Relaxed crystal structures

CaIn2TiO6 (P42/mnm), relaxed in r2SCAN:
{"group": "P4_2/mnm", "cell": {"a": 5.442, "c": 8.688}, "sites": [["Ca", "2a", 0, 0, 0], ["In", "4d", 0, 0.5, 0.25], ["Ti", "2b", 0, 0, 0.5], ["O", "4f", 0.2668, 0.2668, 0], ["O", "8j", 0.205, 0.205, 0.3426]]}

CaIn2TiO6 (R3), relaxed in r2SCAN:
{"group": "R3", "cell": {"a": 5.433, "c": 14.422}, "sites": [["Ca", "3a", 0, 0, 0.138], ["Ti", "3a", 0, 0, 0.3601], ["In", "3a", 0, 0, 0.6458], ["In", "3a", 0, 0, 0.8634], ["O", "9b", 0.299, 0.0156, 0.2636], ["O", "9b", 0.7408, 0.0718, 0.7552]]}

CaIn2TiO6 (Ibca), relaxed in r2SCAN:
{"group": "Ibca", "cell": {"a": 10.168, "b": 10.117, "c": 9.843}, "sites": [["Ti", "8b", 0.25, 0.25, 0.25], ["Ca", "8c", 0.465, 0, 0.25], ["In", "8d", 0.25, 0.4622, 0], ["In", "8e", 0, 0.25, 0.4618], ["O", "16f", 0.3786, 0.1722, 0.3819], ["O", "16f", 0.3731, 0.3757, 0.164], ["O", "16f", 0.169, 0.3772, 0.3848]]}

CaIn2TiO6 (P21), relaxed in r2SCAN:
{"group": "P2_1", "cell": {"a": 5.365, "b": 5.57, "c": 7.904, "beta": 90.16}, "sites": [["Ca", "2a", 0.7304, 0.055, -0.0054], ["In", "2a", 0.7617, 0.9431, 0.5056], ["In", "2a", 0.7487, 0.4946, 0.7461], ["Ti", "2a", 0.2555, 0.0027, 0.7632], ["O", "2a", 0.8575, 0.4567, 0.013], ["O", "2a", 0.6184, 0.5748, 0.4893], ["O", "2a", 0.4238, 0.2883, 0.8112], ["O", "2a", 0.0676, 0.6979, 0.6651], ["O", "2a", 0.465, 0.3071, 0.1982], ["O", "2a", 0.0606, 0.6665, 0.3083]]}

CaIn2TiO6 (R3), relaxed in r2SCAN:
{"group": "R3", "cell": {"a": 5.458, "c": 111.966}, "sites": [["Ca", "3a", 0, 0, 0.9839], ["Ca", "3a", 0, 0, 0.671], ["Ca", "3a", 0, 0, 0.3543], ["Ca", "3a", 0, 0, 0.0403], ["Ca", "3a", 0, 0, 0.7274], ["Ca", "3a", 0, 0, 0.4135], ["Ca", "3a", 0, 0, 0.0994], ["Ca", "3a", 0, 0, 0.7861], ["Ti", "3a", 0, 0, 0.0109], ["Ti", "3a", 0, 0, 0.6981], ["Ti", "3a", 0, 0, 0.3841], ["Ti", "3a", 0, 0, 0.0701], ["Ti", "3a", 0, 0, 0.7564], ["Ti", "3a", 0, 0, 0.4426], ["Ti", "3a", 0, 0, 0.1281], ["Ti", "3a", 0, 0, 0.815], ["In", "3a", 0, 0, 0.4757], ["In", "3a", 0, 0, 0.5038], ["In", "3a", 0, 0, 0.1638], ["In", "3a", 0, 0, 0.192], ["In", "3a", 0, 0, 0.8524], ["In", "3a", 0, 0, 0.8804], ["In", "3a", 0, 0, 0.5411], ["In", "3a", 0, 0, 0.569], ["In", "3a", 0, 0, 0.2296], ["In", "3a", 0, 0, 0.2576], ["In", "3a", 0, 0, 0.9181], ["In", "3a", 0, 0, 0.946], ["In", "3a", 0, 0, 0.6068], ["In", "3a", 0, 0, 0.6343], ["In", "3a", 0, 0, 0.2959], ["In", "3a", 0, 0, 0.323], ["O", "9b", -0.3181, -0.0706, 0.001], ["O", "9b", 0.2371, -0.0949, 0.6878], ["O", "9b", -0.3333, -0.0969, 0.3742], ["O", "9b", 0.2362, -0.0977, 0.0604], ["O", "9b", -0.3328, -0.098, 0.7465], ["O", "9b", 0.2339, -0.0972, 0.4327], ["O", "9b", -0.322, -0.0878, 0.1185], ["O", "9b", 0.2753, -0.0392, 0.8043], ["O", "9b", -0.3269, -0.036, 0.4901], ["O", "9b", 0.293, -0.0013, 0.1779], ["O", "9b", -0.2954, 0.0018, 0.8663], ["O", "9b", 0.2973, 0.0005, 0.5549], ["O", "9b", -0.2965, 0.0004, 0.2435], ["O", "9b", 0.2979, 0.0017, 0.932], ["O", "9b", -0.2995, 0.0011, 0.6206], ["O", "9b", 0.2757, -0.0313, 0.31]]}

CaIn2TiO6 (Pc), relaxed in r2SCAN:
{"group": "Pc", "cell": {"a": 31.391, "b": 5.43, "c": 5.658, "beta": 87.6}, "sites": [["Ca", "2a", 0.5796, 0.7567, 0.528], ["Ca", "2a", 0.6966, 0.7429, 0.6129], ["Ca", "2a", 0.8151, 0.7553, 0.4991], ["Ca", "2a", 0.9345, 0.7426, 0.5685], ["Ti", "2a", -0.0065, 0.7476, 0.032], ["Ti", "2a", 0.6341, 0.7429, 0.0514], ["Ti", "2a", 0.7545, 0.7537, 0.072], ["Ti", "2a", 0.8751, 0.7537, 0.0465], ["In", "2a", 0.0628, 0.7503, 0.5976], ["In", "2a", 0.1205, 0.7529, 0.0346], ["In", "2a", 0.1929, 0.7486, 0.613], ["In", "2a", 0.25, 0.7496, 0.0482], ["In", "2a", 0.323, 0.7511, 0.629], ["In", "2a", 0.3796, 0.7502, 0.0647], ["In", "2a", 0.4534, 0.7502, 0.6475], ["In", "2a", 0.5094, 0.7549, 0.0749], ["O", "2a", 0.0047, 0.0528, 0.1713], ["O", "2a", 0.9804, 0.4526, 0.7772], ["O", "2a", 0.0522, 0.6158, 0.9672], ["O", "2a", 0.0928, 0.048, 0.8199], ["O", "2a", 0.1296, 0.6038, 0.6709], ["O", "2a", 0.1832, 0.8957, 0.9763], ["O", "2a", 0.2212, 0.4536, 0.8301], ["O", "2a", 0.2599, 0.8944, 0.6839], ["O", "2a", 0.3127, 0.6041, -0.0075], ["O", "2a", 0.351, 0.0461, 0.8463], ["O", "2a", 0.3903, 0.6052, 0.7002], ["O", "2a", 0.4421, 0.8938, 0.0115], ["O", "2a", 0.4832, 0.4504, 0.867], ["O", "2a", 0.5193, 0.8955, 0.7232], ["O", "2a", 0.5752, 0.6596, 0.1201], ["O", "2a", 0.6455, 0.4606, 0.8707], ["O", "2a", 0.6246, 0.0459, 0.2942], ["O", "2a", 0.6948, 0.8294, 0.0397], ["O", "2a", 0.745, 0.4571, 0.8341], ["O", "2a", 0.7643, 0.0371, 0.2509], ["O", "2a", 0.8148, 0.6729, 0.0497], ["O", "2a", 0.8845, 0.4542, 0.803], ["O", "2a", 0.8652, 0.0371, 0.227], ["O", "2a", 0.9349, 0.8324, 0.9786]]}

CaIn2TiO6 (Pnma), relaxed in r2SCAN:
{"group": "Pnma", "cell": {"a": 9.471, "b": 9.285, "c": 11.227}, "sites": [["Ca", "8d", 0.2434, 0.0621, 0.1504], ["In", "8d", 0.0727, 0.0881, 0.3928], ["In", "8d", 0.084, 0.0848, 0.8912], ["Ti", "4c", 0.4172, 0.25, 0.4], ["Ti", "4c", 0.4447, 0.25, 0.8728], ["O", "4c", 0.015, 0.25, 0.779], ["O", "4c", 0.1141, 0.25, 0.0322], ["O", "4c", 0.2239, 0.25, 0.3299], ["O", "4c", 0.4119, 0.25, 0.061], ["O", "8d", 0.0196, 0.5975, 0.7866], ["O", "8d", 0.0752, 0.0896, 0.5833], ["O", "8d", 0.1226, 0.5914, 0.0121], ["O", "8d", 0.1993, 0.5916, 0.3396]]}

CaIn2TiO6 (Pca21), relaxed in r2SCAN:
{"group": "Pca2_1", "cell": {"a": 5.752, "b": 5.421, "c": 15.631}, "sites": [["Ca", "4a", 0.7293, 0.7436, 0.377], ["Ti", "4a", 0.2449, 0.7521, 0.9871], ["In", "4a", 0.8298, 0.7466, 0.1289], ["In", "4a", 0.2689, 0.7493, 0.241], ["O", "4a", 0.3857, 0.0536, 0.0131], ["O", "4a", 0.9827, 0.4489, 0.9595], ["O", "4a", 0.1925, 0.6176, 0.103], ["O", "4a", 0.0624, 0.0548, 0.1917], ["O", "4a", 0.9251, 0.5991, 0.2572], ["O", "4a", 0.3323, 0.8474, 0.3717]]}

CaIn2TiO6 (R3), relaxed in r2SCAN:
{"group": "R3", "cell": {"a": 5.493, "c": 14}, "sites": [["In", "3a", 0, 0, 0.144], ["Ca", "3a", 0, 0, 0.3705], ["Ti", "3a", 0, 0, 0.6458], ["In", "3a", 0, 0, 0.8593], ["O", "9b", 0.2998, -0.0415, 0.2455], ["O", "9b", 0.7053, -0.0431, 0.7422]]}

CaIn2TiO6 (Pc), relaxed in r2SCAN:
{"group": "Pc", "cell": {"a": 15.713, "b": 5.418, "c": 5.685, "beta": 92.91}, "sites": [["Ca", "2a", 0, 0.2427, 0], ["Ca", "2a", 0.233, 0.2549, 0.9158], ["In", "2a", 0.4869, 0.2493, 0.8845], ["In", "2a", 0.6013, 0.2474, 0.451], ["In", "2a", 0.7475, 0.2507, 0.8728], ["In", "2a", 0.8597, 0.2448, 0.4494], ["Ti", "2a", 0.1087, 0.2578, 0.4787], ["Ti", "2a", 0.3477, 0.2533, 0.4496], ["O", "2a", 0.0897, 0.0464, 0.7345], ["O", "2a", 0.1308, 0.4601, 0.1587], ["O", "2a", 0.2306, 0.1684, 0.4955], ["O", "2a", 0.3223, 0.4555, 0.2046], ["O", "2a", 0.3702, 0.0521, 0.8107], ["O", "2a", 0.4653, 0.3849, 0.5165], ["O", "2a", 0.5458, 0.0484, 0.1645], ["O", "2a", 0.6207, 0.3961, 0.8146], ["O", "2a", 0.7258, 0.1053, 0.5101], ["O", "2a", 0.8068, 0.4499, 0.1559], ["O", "2a", 0.8795, 0.1054, 0.801], ["O", "2a", 0.9909, 0.3401, 0.4063]]}

CaIn2TiO6 (R3), no spin, relaxed in r2SCAN:
{"group": "R3", "cell": {"a": 5.461, "c": 112.441}, "sites": [["Ca", "3a", 0, 0, 0.6719], ["Ca", "3a", 0, 0, 0.3576], ["Ca", "3a", 0, 0, 0.0435], ["Ca", "3a", 0, 0, 0.7302], ["Ca", "3a", 0, 0, 0.4168], ["Ca", "3a", 0, 0, 0.1033], ["Ca", "3a", 0, 0, 0.7894], ["Ca", "3a", 0, 0, 0.4758], ["Ti", "3a", 0, 0, 0.0124], ["Ti", "3a", 0, 0, 0.6994], ["Ti", "3a", 0, 0, 0.3859], ["Ti", "3a", 0, 0, 0.0723], ["Ti", "3a", 0, 0, 0.7588], ["Ti", "3a", 0, 0, 0.4454], ["Ti", "3a", 0, 0, 0.132], ["Ti", "3a", 0, 0, 0.818], ["In", "3a", 0, 0, 0.9856], ["In", "3a", 0, 0, 0.5052], ["In", "3a", 0, 0, 0.1658], ["In", "3a", 0, 0, 0.1937], ["In", "3a", 0, 0, 0.854], ["In", "3a", 0, 0, 0.8819], ["In", "3a", 0, 0, 0.5426], ["In", "3a", 0, 0, 0.5704], ["In", "3a", 0, 0, 0.2311], ["In", "3a", 0, 0, 0.2589], ["In", "3a", 0, 0, 0.9195], ["In", "3a", 0, 0, 0.9473], ["In", "3a", 0, 0, 0.6079], ["In", "3a", 0, 0, 0.6355], ["In", "3a", 0, 0, 0.2966], ["In", "3a", 0, 0, 0.3241], ["O", "9b", -0.302, -0.0483, 0], ["O", "9b", 0.2427, -0.091, 0.6875], ["O", "9b", -0.3315, -0.0949, 0.3741], ["O", "9b", 0.2361, -0.0946, 0.0605], ["O", "9b", -0.3307, -0.0945, 0.747], ["O", "9b", 0.2361, -0.095, 0.4335], ["O", "9b", -0.3306, -0.0953, 0.12], ["O", "9b", 0.239, -0.0849, 0.8062], ["O", "9b", -0.3359, -0.0413, 0.4924], ["O", "9b", 0.2919, -0.0053, 0.1799], ["O", "9b", -0.2956, 0.0005, 0.8682], ["O", "9b", 0.2968, -0.0004, 0.5566], ["O", "9b", -0.2973, -0.0008, 0.2451], ["O", "9b", 0.2963, -0.0006, 0.9335], ["O", "9b", -0.2971, 0.001, 0.6219], ["O", "9b", 0.2991, -0.0032, 0.3106]]}
